Relaxed point defects in Zr5Si4 (P41212)

Each is one defect in a periodic cell, named by the atoms that it adds and removes. Nearby atoms may have rearranged, and its site needn't be the most stable one. Unless it was free, the lattice is the bulk crystal's, which may come from another functional.

Ru in place of one Zr atom (RuSi32Zr39), relaxed in r2SCAN:
72
Lattice="7.1405 7.1405 0 -7.1405 7.1405 0 0 0 13.0627" pbc="T T T"
Ru 1.296 1.296 0
Zr 1.251 8.391 0
Zr 3.591 6.052 0.439
Zr -3.581 6.075 0.464
Si 1.415 3.871 0.789
Si 1.431 11.088 0.803
Si 5.683 8.198 0.947
Si -1.486 8.179 0.961
Zr 0.002 6.087 1.596
Zr -3.583 9.68 1.648
Zr 0.022 13.275 1.577
Zr 3.564 9.683 1.656
Si -2.116 4.633 2.328
Si -2.097 11.774 2.311
Si -5.042 7.567 2.377
Si 2.145 7.507 2.453
Zr -0.004 2.506 2.795
Zr -0.01 9.658 2.786
Zr 2.313 4.814 3.245
Zr -4.831 4.851 3.242
Zr -2.528 7.161 3.7
Zr 4.647 7.15 3.73
Si -0.374 4.997 4.07
Si -0.373 12.147 4.062
Si 2.514 9.247 4.202
Si -4.629 9.251 4.181
Zr -2.538 3.58 4.877
Zr -6.11 7.144 4.887
Zr 1.035 7.128 4.917
Zr -2.534 10.721 4.865
Si -1.046 1.471 5.606
Si -1.059 8.601 5.588
Si -3.948 5.718 5.714
Si 3.198 5.71 5.72
Zr 1.063 3.564 6.055
Zr 1.062 10.713 6.057
Zr -1.257 5.883 6.531
Zr 5.888 5.888 6.531
Zr -3.577 8.204 7.007
Zr 3.573 8.203 7.006
Si -1.422 3.192 7.349
Si -1.431 10.338 7.343
Si -5.669 6.094 7.457
Si 1.461 6.082 7.475
Zr -0.012 8.176 8.145
Zr 0.003 1.031 8.176
Zr -3.561 4.602 8.185
Zr 3.581 4.607 8.198
Si 2.111 2.511 8.882
Si 2.106 9.655 8.861
Si -2.144 6.766 8.992
Si 5.006 6.768 9.001
Zr 0.01 11.787 9.333
Zr 0.02 4.612 9.362
Zr -2.289 2.309 9.821
Zr -2.326 9.454 9.818
Zr -4.635 7.136 10.268
Zr 2.518 7.131 10.277
Si 0.367 9.285 10.609
Si 0.426 2.099 10.685
Si -2.508 5.025 10.734
Si 4.634 5.044 10.752
Zr 2.54 3.557 11.414
Zr 2.542 10.704 11.407
Zr -1.053 7.142 11.467
Zr 6.134 7.162 11.486
Si 1.039 5.655 12.101
Si 1.057 12.824 12.116
Si -3.269 8.555 12.273
Si 3.948 8.571 12.26
Zr -1.065 3.56 12.599
Zr -1.088 10.731 12.623

Ru in place of one Si atom (RuSi31Zr40), relaxed in r2SCAN:
72
Lattice="7.1405 7.1405 0 -7.1405 7.1405 0 0 0 13.0627" pbc="T T T"
Zr -5.886 8.376 0.007
Zr -3.584 6.082 0.482
Zr 3.574 6.096 0.475
Si 1.408 3.931 0.842
Si 1.431 11.086 0.813
Si -1.454 8.194 0.96
Si 5.66 8.162 0.964
Zr 0.028 6.081 1.562
Zr 0.011 13.237 1.62
Zr -3.581 9.656 1.654
Zr 3.567 9.677 1.669
Si -2.094 4.625 2.315
Si -2.1 11.749 2.319
Si -5.002 7.51 2.466
Si 2.137 7.517 2.466
Zr 0.002 2.493 2.798
Zr -0.001 9.65 2.811
Zr -4.821 4.827 3.27
Zr 2.322 4.829 3.27
Zr 4.634 7.145 3.729
Zr -2.509 7.156 3.731
Si -0.361 5.003 4.067
Si -0.371 12.14 4.077
Si -4.616 9.242 4.212
Si 2.52 9.25 4.222
Zr -2.527 3.583 4.868
Zr -6.101 7.135 4.927
Zr 1.034 7.139 4.919
Zr -2.531 10.725 4.881
Si -1.054 1.465 5.581
Si -1.051 8.617 5.587
Si -3.937 5.715 5.725
Si 3.205 5.722 5.719
Zr 1.067 3.56 6.061
Zr 1.064 10.716 6.071
Zr -1.257 5.897 6.528
Zr -1.25 13.029 6.534
Zr -3.575 8.212 6.997
Zr 3.561 8.21 6.992
Si -1.436 3.199 7.332
Si -1.43 10.341 7.344
Si -5.669 6.095 7.477
Si 1.469 6.094 7.451
Zr -0.005 1.041 8.135
Zr -0.003 8.184 8.14
Zr -3.559 4.619 8.189
Zr 3.581 4.617 8.179
Si 2.097 9.675 8.847
Si 2.107 2.526 8.856
Si -2.146 6.782 8.995
Si 4.997 6.771 8.992
Zr -0.004 4.638 9.304
Zr 0.012 11.786 9.332
Zr -2.314 2.32 9.799
Zr -2.317 9.46 9.805
Zr -4.645 7.136 10.269
Zr 2.507 7.15 10.314
Si 0.364 2.127 10.596
Si 0.372 9.322 10.602
Si -2.526 5.04 10.738
Si 4.649 5.028 10.731
Zr 2.512 3.595 11.437
Zr 2.536 10.71 11.41
Zr -0.946 7.1 11.474
Zr 6.101 7.148 11.456
Ru 0.954 5.523 11.932
Si 1.046 12.815 12.124
Si -3.187 8.564 12.251
Si 3.956 8.588 12.267
Zr -1.099 3.534 12.614
Zr -1.079 10.718 12.617
Zr 1.264 8.426 13.06
